Relaxed structures from a DFT study of H on N's site at the threading edge (a-type) dislocation in GaN (P63mc)

They can include metastable forms and reference structures, such as a clean host or a free molecule. Learned potentials proposed many of the starting structures, and made any amorphous part.

The defect in the dipole's cell (Ga340HN339, charge +2, net moment 2 μB), relaxed in r2SCAN:
680
Lattice="27.1054 0 -0.0001 1.511 27.6512 -0.0001 0 0 10.3674" pbc="T T T"
Ga 19.523 1.542 0.001
Ga 16.195 1.6 -0.001
Ga 22.86 1.595 0.003
Ga 12.825 1.76 -0.001
Ga 26.25 1.754 0.005
Ga 2.559 1.935 0.004
Ga 9.428 1.943 0
Ga 5.998 2.112 0.003
Ga 21.162 4.273 0
Ga 24.464 4.348 0
Ga 0.711 4.501 0.002
Ga 4.132 4.713 0.014
Ga 7.859 4.728 0.012
Ga 22.72 7.031 -0.001
Ga 25.912 7.142 0
Ga 1.944 7.346 0.002
Ga 17.974 9.801 -0.001
Ga 21.074 9.77 0.002
Ga 24.165 9.849 0.005
Ga 27.196 10.039 0.007
Ga 11.894 10.121 0
Ga 3.004 10.386 0.005
Ga 8.977 10.425 0.002
Ga 5.99 10.62 0.002
Ga 19.52 12.543 0.001
Ga 22.576 12.57 0.005
Ga 25.592 12.756 0.008
Ga 1.443 13.057 0.005
Ga 4.447 13.28 0.006
Ga 7.517 13.299 0.004
Ga 24.035 15.457 0.014
Ga 26.985 15.765 0.009
Ga 2.895 15.977 0.008
Ga 9.045 16.016 0.002
Ga 5.968 16.06 0.004
Ga 19.6 18.069 0.006
Ga 22.469 18.142 0.014
Ga 25.355 18.485 0.011
Ga 1.288 18.687 0.012
Ga 10.613 18.746 -0.001
Ga 4.384 18.798 0.007
Ga 7.505 18.817 0.003
Ga 23.399 21.125 0.026
Ga 26.597 21.353 0.016
Ga 2.692 21.497 0.008
Ga 9.11 21.544 -0.001
Ga 5.903 21.561 0.003
Ga 21.08 23.647 0.014
Ga 24.578 23.925 0.018
Ga 27.973 24.117 0.011
Ga 4.209 24.25 0.005
Ga 7.508 24.288 0.001
Ga 19.355 26.47 0.001
Ga 22.726 26.478 0.004
Ga 15.942 26.651 -0.001
Ga 26.151 26.67 0.009
Ga 2.452 26.849 0.007
Ga 12.551 26.839 -0.001
Ga 5.839 26.994 0.003
Ga 9.177 26.991 0.001
N 5.208 7.793 1.939
N 6.785 7.803 1.938
N 17.976 9.81 1.944
N 21.078 9.776 1.946
N 14.904 9.948 1.945
N 24.171 9.856 1.948
N 11.874 10.136 1.945
N 27.213 10.05 1.949
N 3.036 10.374 1.931
N 8.942 10.414 1.928
N 5.988 10.65 1.915
N 19.524 12.556 1.936
N 22.572 12.58 1.94
N 16.502 12.7 1.938
N 25.581 12.774 1.947
N 13.507 12.908 1.941
N 1.434 13.066 1.943
N 10.532 13.13 1.937
N 4.436 13.293 1.936
N 7.526 13.313 1.934
N 21.034 15.283 1.918
N 18.049 15.427 1.925
N 24.018 15.473 1.949
N 15.081 15.677 1.937
N 12.086 15.875 1.939
N 2.884 15.991 1.946
N 9.057 16.029 1.94
N 5.969 16.068 1.943
N 19.593 18.104 1.91
N 22.471 18.102 1.943
N 16.692 18.429 1.926
N 13.681 18.617 1.937
N 7.51 18.821 1.947
N 10.62 18.755 1.942
N 18.627 21.119 1.916
N 15.484 21.298 1.94
N 12.309 21.447 1.948
N 19.523 1.52 1.966
N 16.197 1.576 1.965
N 22.858 1.567 1.969
N 12.823 1.738 1.964
N 26.253 1.724 1.969
N 2.564 1.91 1.971
N 9.425 1.921 1.968
N 5.998 2.087 1.979
N 17.884 4.27 1.96
N 21.165 4.258 1.961
N 24.473 4.331 1.964
N 14.589 4.363 1.961
N 0.733 4.493 1.97
N 11.244 4.528 1.966
N 4.172 4.705 1.982
N 7.819 4.721 1.981
N 19.525 7.004 1.953
N 22.735 7.027 1.955
N 16.322 7.067 1.953
N 25.959 7.141 1.958
N 13.118 7.205 1.954
N 2.101 7.358 1.956
N 9.885 7.405 1.953
N 26.97 15.783 1.951
N 25.358 18.501 1.958
N 1.286 18.698 1.954
N 4.384 18.802 1.951
N 23.464 21.172 1.984
N 26.599 21.35 1.973
N 2.691 21.488 1.962
N 9.113 21.538 1.952
N 5.904 21.553 1.956
N 21.038 23.613 1.989
N 17.516 23.863 1.958
N 24.571 23.895 1.985
N 14.134 24.059 1.957
N 27.97 24.086 1.971
N 4.207 24.227 1.965
N 10.807 24.211 1.958
N 7.51 24.271 1.962
N 19.355 26.443 1.972
N 22.717 26.447 1.976
N 15.945 26.624 1.963
N 26.147 26.634 1.973
N 2.45 26.817 1.97
N 12.556 26.811 1.963
N 5.836 26.97 1.97
N 9.183 26.968 1.967
Ga 22.248 19.88 2.547
Ga 17.854 0.663 2.592
Ga 21.194 0.663 2.595
Ga 14.477 0.818 2.591
Ga 24.587 0.821 2.599
Ga 0.89 0.999 2.6
Ga 11.089 0.998 2.594
Ga 4.31 1.168 2.597
Ga 7.684 1.168 2.595
Ga 16.222 3.428 2.591
Ga 19.522 3.372 2.593
Ga 22.83 3.415 2.595
Ga 12.889 3.578 2.593
Ga 26.183 3.56 2.598
Ga 2.478 3.741 2.606
Ga 9.507 3.756 2.602
Ga 5.997 3.956 2.611
Ga 17.91 6.114 2.592
Ga 21.135 6.1 2.593
Ga 14.689 6.207 2.591
Ga 24.372 6.17 2.595
Ga 0.523 6.325 2.598
Ga 11.456 6.366 2.594
Ga 3.796 6.508 2.611
Ga 8.198 6.529 2.609
Ga 19.52 8.841 2.594
Ga 16.402 8.908 2.593
Ga 22.649 8.863 2.596
Ga 13.325 9.049 2.595
Ga 25.755 8.976 2.6
Ga 1.696 9.185 2.607
Ga 10.295 9.24 2.602
Ga 4.605 9.57 2.612
Ga 7.383 9.586 2.61
Ga 17.978 11.639 2.592
Ga 21.057 11.601 2.595
Ga 24.131 11.685 2.599
Ga 14.943 11.79 2.59
Ga 27.15 11.894 2.6
Ga 11.945 11.99 2.591
Ga 3.004 12.204 2.601
Ga 8.974 12.244 2.596
Ga 5.987 12.417 2.602
Ga 19.509 14.363 2.591
Ga 22.577 14.388 2.598
Ga 16.493 14.528 2.586
Ga 25.585 14.603 2.602
Ga 13.518 14.756 2.587
Ga 1.436 14.901 2.6
Ga 10.526 14.966 2.59
Ga 4.445 15.103 2.6
Ga 7.506 15.123 2.596
Ga 21.047 17.048 2.596
Ga 18.038 17.231 2.576
Ga 24.031 17.28 2.614
Ga 15.115 17.519 2.583
Ga 26.942 17.621 2.604
Ga 12.106 17.712 2.587
Ga 2.864 17.815 2.601
Ga 5.952 17.892 2.596
Ga 9.049 17.855 2.592
Ga 19.852 19.863 2.565
Ga 16.949 20.247 2.574
Ga 25.119 20.316 2.624
Ga 13.84 20.448 2.582
Ga 1.137 20.521 2.604
Ga 4.316 20.63 2.597
Ga 10.683 20.586 2.587
Ga 7.504 20.65 2.592
Ga 19.173 22.927 2.572
Ga 22.931 22.937 2.623
Ga 15.752 23.12 2.581
Ga 26.338 23.165 2.603
Ga 2.574 23.316 2.597
Ga 12.426 23.279 2.585
Ga 5.869 23.386 2.593
Ga 9.143 23.372 2.589
Ga 21.038 25.535 2.592
Ga 17.602 25.709 2.586
Ga 24.482 25.73 2.602
Ga 14.205 25.894 2.589
Ga 27.895 25.916 2.601
Ga 4.173 26.064 2.596
Ga 7.508 26.111 2.593
Ga 10.837 26.051 2.59
N 17.913 6.12 4.545
N 21.129 6.108 4.546
N 14.71 6.209 4.544
N 24.351 6.177 4.547
N 0.452 6.322 4.547
N 11.53 6.358 4.544
N 3.569 6.49 4.533
N 8.429 6.508 4.531
N 19.517 8.838 4.538
N 16.403 8.899 4.536
N 22.644 8.859 4.54
N 13.338 9.033 4.536
N 25.743 8.966 4.54
N 1.665 9.163 4.54
N 10.328 9.215 4.537
N 4.54 9.535 4.515
N 7.45 9.551 4.513
N 17.968 11.627 4.531
N 21.057 11.592 4.534
N 24.14 11.672 4.537
N 14.935 11.774 4.532
N 27.158 11.878 4.54
N 11.938 11.968 4.535
N 3.004 12.19 4.531
N 8.975 12.228 4.527
N 5.987 12.372 4.519
N 19.5 14.348 4.523
N 22.586 14.371 4.53
N 16.488 14.519 4.524
N 25.589 14.597 4.54
N 13.511 14.737 4.531
N 1.443 14.887 4.539
N 10.518 14.95 4.531
N 4.451 15.082 4.533
N 7.498 15.101 4.53
N 21.045 17.012 4.508
N 18.07 17.235 4.499
N 23.986 17.295 4.542
N 15.138 17.509 4.527
N 26.92 17.61 4.547
N 12.112 17.7 4.533
N 2.856 17.804 4.543
N 9.045 17.843 4.536
N 5.948 17.883 4.539
N 20.228 19.86 4.533
N 21.812 19.877 4.518
N 17.111 20.241 4.522
N 13.892 20.443 4.539
N 10.697 20.585 4.542
N 7.502 20.652 4.545
N 19.199 22.937 4.545
N 15.777 23.125 4.549
N 12.436 23.29 4.548
N 17.849 0.685 4.559
N 21.198 0.687 4.562
N 14.474 0.844 4.555
N 24.587 0.85 4.561
N 0.891 1.031 4.563
N 11.087 1.026 4.558
N 4.316 1.205 4.567
N 7.678 1.203 4.565
N 16.22 3.445 4.553
N 19.521 3.387 4.554
N 22.83 3.436 4.555
N 12.891 3.596 4.554
N 26.179 3.583 4.558
N 2.474 3.766 4.568
N 9.512 3.777 4.565
N 5.998 4.025 4.583
N 24.937 20.304 4.577
N 28.186 20.519 4.559
N 4.298 20.633 4.551
N 22.865 22.949 4.592
N 26.307 23.173 4.569
N 2.562 23.331 4.56
N 5.866 23.401 4.554
N 9.145 23.385 4.55
N 21.035 25.563 4.57
N 17.604 25.733 4.555
N 24.472 25.751 4.569
N 14.207 25.916 4.553
N 27.889 25.941 4.564
N 4.174 26.093 4.561
N 7.508 26.134 4.557
N 10.834 26.076 4.556
Ga 4.88 7.717 5.104
Ga 7.114 7.73 5.102
Ga 18.774 21.145 5.138
Ga 19.523 1.545 5.184
Ga 16.193 1.604 5.183
Ga 22.861 1.597 5.187
Ga 12.823 1.762 5.183
Ga 26.249 1.751 5.189
Ga 2.557 1.931 5.189
Ga 9.429 1.939 5.185
Ga 5.997 2.112 5.186
Ga 17.885 4.285 5.182
Ga 21.163 4.274 5.183
Ga 24.464 4.348 5.184
Ga 14.597 4.377 5.18
Ga 0.709 4.503 5.184
Ga 11.268 4.535 5.179
Ga 4.123 4.723 5.193
Ga 7.867 4.739 5.191
Ga 19.523 7.007 5.182
Ga 22.719 7.031 5.183
Ga 16.336 7.067 5.18
Ga 25.909 7.142 5.184
Ga 13.169 7.201 5.178
Ga 1.944 7.348 5.19
Ga 10.045 7.393 5.186
Ga 17.974 9.8 5.183
Ga 21.074 9.768 5.186
Ga 24.164 9.847 5.189
Ga 14.911 9.935 5.182
Ga 27.191 10.043 5.19
Ga 11.897 10.123 5.184
Ga 3.006 10.378 5.187
Ga 8.973 10.415 5.184
Ga 5.989 10.583 5.176
Ga 19.518 12.536 5.186
Ga 22.579 12.561 5.192
Ga 16.493 12.682 5.18
Ga 25.587 12.764 5.192
Ga 13.499 12.888 5.18
Ga 1.441 13.059 5.19
Ga 10.527 13.121 5.183
Ga 4.448 13.271 5.189
Ga 7.515 13.29 5.186
Ga 21.038 15.246 5.198
Ga 18.045 15.405 5.18
Ga 24.02 15.464 5.199
Ga 15.071 15.653 5.177
Ga 26.98 15.768 5.196
Ga 12.075 15.857 5.181
Ga 2.893 15.976 5.192
Ga 9.045 16.014 5.185
Ga 5.967 16.058 5.188
Ga 19.632 18.053 5.163
Ga 22.418 18.115 5.222
Ga 16.715 18.404 5.178
Ga 25.334 18.477 5.217
Ga 13.688 18.599 5.179
Ga 1.273 18.684 5.199
Ga 10.618 18.745 5.183
Ga 4.378 18.797 5.191
Ga 7.505 18.816 5.186
Ga 23.222 21.135 5.241
Ga 15.545 21.29 5.171
Ga 26.515 21.339 5.2
Ga 12.326 21.448 5.178
Ga 2.663 21.491 5.192
Ga 9.113 21.542 5.183
Ga 5.894 21.559 5.187
Ga 21.045 23.694 5.203
Ga 17.515 23.901 5.185
Ga 24.561 23.916 5.206
Ga 14.134 24.078 5.18
Ga 27.96 24.105 5.195
Ga 4.203 24.245 5.189
Ga 10.804 24.227 5.182
Ga 7.507 24.285 5.185
Ga 19.35 26.484 5.184
Ga 22.724 26.487 5.191
Ga 15.94 26.658 5.183
Ga 26.147 26.665 5.194
Ga 2.448 26.843 5.191
Ga 12.553 26.836 5.183
Ga 5.838 26.991 5.187
Ga 9.177 26.989 5.184
N 19.523 1.521 7.15
N 16.197 1.577 7.149
N 12.822 1.738 7.148
N 17.884 4.271 7.144
N 21.165 4.258 7.145
N 24.473 4.331 7.148
N 14.589 4.363 7.145
N 11.245 4.527 7.149
N 19.525 7.005 7.137
N 22.735 7.027 7.14
N 16.323 7.068 7.137
N 25.958 7.141 7.143
N 13.118 7.204 7.14
N 2.102 7.356 7.149
N 9.884 7.403 7.146
N 17.977 9.812 7.128
N 21.077 9.778 7.13
N 14.904 9.947 7.129
N 24.171 9.858 7.133
N 11.874 10.136 7.129
N 27.213 10.051 7.133
N 3.036 10.375 7.118
N 8.942 10.414 7.115
N 5.988 10.652 7.093
N 19.524 12.56 7.121
N 22.571 12.585 7.127
N 16.501 12.7 7.121
N 25.58 12.776 7.13
N 13.506 12.907 7.125
N 1.434 13.066 7.128
N 10.532 13.13 7.122
N 4.436 13.295 7.119
N 7.526 13.314 7.117
N 21.032 15.299 7.118
N 18.043 15.43 7.112
N 24.017 15.478 7.127
N 15.078 15.676 7.12
N 26.971 15.783 7.136
N 12.084 15.874 7.123
N 2.883 15.991 7.13
N 9.056 16.029 7.123
N 5.968 16.069 7.126
N 19.563 18.109 7.076
N 22.469 18.151 7.127
N 16.679 18.428 7.112
N 25.359 18.498 7.148
N 13.675 18.616 7.12
N 1.284 18.696 7.138
N 4.383 18.802 7.134
N 7.508 18.821 7.13
N 10.618 18.755 7.126
N 18.566 21.138 7.079
N 15.473 21.297 7.117
N 26.588 21.346 7.142
N 12.304 21.448 7.128
N 2.687 21.487 7.142
N 9.11 21.539 7.134
N 5.902 21.553 7.138
N 14.131 24.06 7.14
N 4.206 24.227 7.149
N 10.806 24.212 7.142
N 7.509 24.271 7.145
N 15.944 26.626 7.148
N 12.555 26.812 7.146
N 22.857 1.566 7.153
N 26.252 1.724 7.153
N 2.564 1.911 7.156
N 9.424 1.923 7.153
N 5.998 2.087 7.163
N 0.733 4.492 7.152
N 4.171 4.707 7.164
N 7.819 4.724 7.163
N 5.213 7.795 7.153
N 6.779 7.804 7.153
N 23.418 21.143 7.161
N 21.023 23.614 7.179
N 17.512 23.869 7.151
N 24.569 23.889 7.167
N 27.968 24.085 7.154
N 19.353 26.446 7.156
N 22.715 26.445 7.162
N 26.145 26.632 7.157
N 2.449 26.817 7.153
N 5.835 26.97 7.153
N 9.182 26.968 7.151
Ga 19.962 19.952 7.424
Ga 16.945 20.248 7.749
Ga 17.854 0.662 7.776
Ga 21.193 0.661 7.779
Ga 14.477 0.819 7.775
Ga 24.587 0.82 7.782
Ga 0.89 1 7.783
Ga 11.088 1 7.777
Ga 4.31 1.168 7.779
Ga 7.683 1.169 7.777
Ga 16.222 3.428 7.775
Ga 19.522 3.372 7.777
Ga 22.829 3.415 7.778
Ga 12.887 3.579 7.776
Ga 26.183 3.56 7.78
Ga 2.482 3.746 7.785
Ga 9.504 3.761 7.781
Ga 5.997 3.958 7.785
Ga 17.91 6.115 7.775
Ga 21.135 6.101 7.777
Ga 14.689 6.207 7.774
Ga 24.372 6.171 7.778
Ga 0.527 6.325 7.775
Ga 11.452 6.366 7.771
Ga 3.823 6.524 7.777
Ga 8.171 6.544 7.775
Ga 19.52 8.842 7.778
Ga 16.402 8.908 7.777
Ga 22.649 8.864 7.78
Ga 13.325 9.048 7.777
Ga 25.755 8.977 7.783
Ga 1.697 9.183 7.785
Ga 10.293 9.238 7.78
Ga 4.609 9.555 7.766
Ga 7.378 9.571 7.764
Ga 17.978 11.641 7.776
Ga 21.057 11.604 7.779
Ga 24.13 11.689 7.783
Ga 14.943 11.79 7.774
Ga 27.149 11.895 7.782
Ga 11.944 11.989 7.774
Ga 3.005 12.202 7.78
Ga 8.972 12.242 7.775
Ga 5.986 12.416 7.777
Ga 19.507 14.371 7.775
Ga 22.576 14.398 7.783
Ga 16.492 14.529 7.768
Ga 25.581 14.607 7.785
Ga 13.516 14.754 7.77
Ga 1.436 14.9 7.783
Ga 10.525 14.965 7.773
Ga 4.444 15.103 7.782
Ga 7.505 15.123 7.778
Ga 21.034 17.093 7.765
Ga 18.04 17.243 7.761
Ga 24.008 17.294 7.797
Ga 15.109 17.518 7.764
Ga 26.939 17.62 7.793
Ga 12.102 17.712 7.77
Ga 2.863 17.815 7.784
Ga 5.951 17.892 7.779
Ga 9.047 17.855 7.775
Ga 25.097 20.319 7.797
Ga 13.834 20.448 7.759
Ga 1.13 20.521 7.782
Ga 4.314 20.63 7.778
Ga 10.68 20.586 7.768
Ga 7.503 20.651 7.774
Ga 19.159 22.9 7.77
Ga 22.932 22.92 7.809
Ga 15.749 23.118 7.761
Ga 26.338 23.159 7.787
Ga 2.574 23.315 7.78
Ga 12.425 23.279 7.767
Ga 5.869 23.386 7.776
Ga 9.142 23.372 7.772
Ga 21.033 25.528 7.78
Ga 17.602 25.71 7.771
Ga 24.481 25.725 7.785
Ga 14.204 25.895 7.771
Ga 27.894 25.915 7.783
Ga 4.173 26.064 7.779
Ga 7.508 26.111 7.776
Ga 10.837 26.052 7.773
Ga 22.17 19.922 7.948
N 17.851 0.675 9.744
N 21.196 0.682 9.747
N 14.476 0.839 9.739
N 24.59 0.854 9.745
N 0.894 1.038 9.746
N 11.086 1.03 9.741
N 7.678 1.206 9.748
N 16.22 3.442 9.737
N 19.521 3.385 9.738
N 22.829 3.435 9.739
N 12.89 3.596 9.737
N 26.181 3.586 9.741
N 9.507 3.786 9.747
N 17.912 6.12 9.729
N 21.13 6.108 9.73
N 14.706 6.208 9.728
N 24.354 6.178 9.731
N 0.463 6.32 9.728
N 11.518 6.355 9.725
N 3.627 6.499 9.721
N 8.37 6.518 9.72
N 19.517 8.839 9.722
N 16.402 8.9 9.72
N 22.645 8.86 9.724
N 13.334 9.031 9.72
N 25.746 8.966 9.724
N 1.677 9.161 9.723
N 10.317 9.214 9.72
N 4.561 9.552 9.692
N 7.43 9.569 9.691
N 17.97 11.63 9.715
N 21.056 11.596 9.718
N 24.138 11.675 9.722
N 14.933 11.771 9.715
N 27.164 11.872 9.723
N 11.934 11.965 9.718
N 3.01 12.188 9.713
N 8.97 12.228 9.709
N 5.988 12.387 9.698
N 19.501 14.359 9.707
N 22.581 14.387 9.716
N 16.482 14.515 9.707
N 25.6 14.582 9.723
N 13.505 14.732 9.714
N 1.45 14.882 9.722
N 10.515 14.948 9.714
N 4.453 15.085 9.716
N 7.498 15.104 9.713
N 21.028 17.079 9.688
N 18.052 17.236 9.693
N 24.024 17.261 9.724
N 15.117 17.5 9.709
N 26.943 17.603 9.734
N 12.102 17.697 9.716
N 2.867 17.803 9.726
N 9.043 17.843 9.719
N 5.951 17.883 9.722
N 16.988 20.244 9.708
N 25.108 20.324 9.748
N 13.852 20.442 9.719
N 1.137 20.523 9.738
N 4.316 20.633 9.732
N 10.686 20.585 9.724
N 7.504 20.653 9.728
N 19.194 22.839 9.742
N 15.761 23.126 9.732
N 2.573 23.337 9.744
N 12.43 23.293 9.732
N 5.869 23.403 9.737
N 9.144 23.387 9.734
N 17.611 25.714 9.74
N 14.205 25.92 9.736
N 27.896 25.951 9.747
N 4.178 26.097 9.745
N 7.509 26.137 9.741
N 10.834 26.079 9.739
N 4.317 1.209 9.75
N 2.48 3.776 9.75
N 5.998 4.029 9.764
H 19.603 19.718 9.846
N 22.167 19.879 9.829
N 22.919 22.953 9.775
N 26.333 23.186 9.755
N 21.034 25.533 9.758
N 24.482 25.759 9.751
Ga 18.633 21.077 10.348
Ga 17.885 4.284 10.365
Ga 14.597 4.375 10.364
Ga 11.267 4.531 10.365
Ga 19.523 7.008 10.366
Ga 16.335 7.068 10.363
Ga 13.165 7.2 10.362
Ga 10.046 7.391 10.366
Ga 4.797 7.8 10.359
Ga 7.196 7.816 10.358
Ga 14.908 9.933 10.365
Ga 16.491 12.68 10.364
Ga 13.496 12.885 10.364
Ga 10.526 13.12 10.366
Ga 21.034 15.282 10.362
Ga 18.037 15.403 10.36
Ga 15.064 15.649 10.361
Ga 12.072 15.855 10.365
Ga 16.683 18.402 10.354
Ga 13.674 18.598 10.362
Ga 15.483 21.297 10.353
Ga 12.306 21.45 10.362
Ga 17.508 23.88 10.362
Ga 14.127 24.084 10.363
Ga 10.802 24.23 10.365
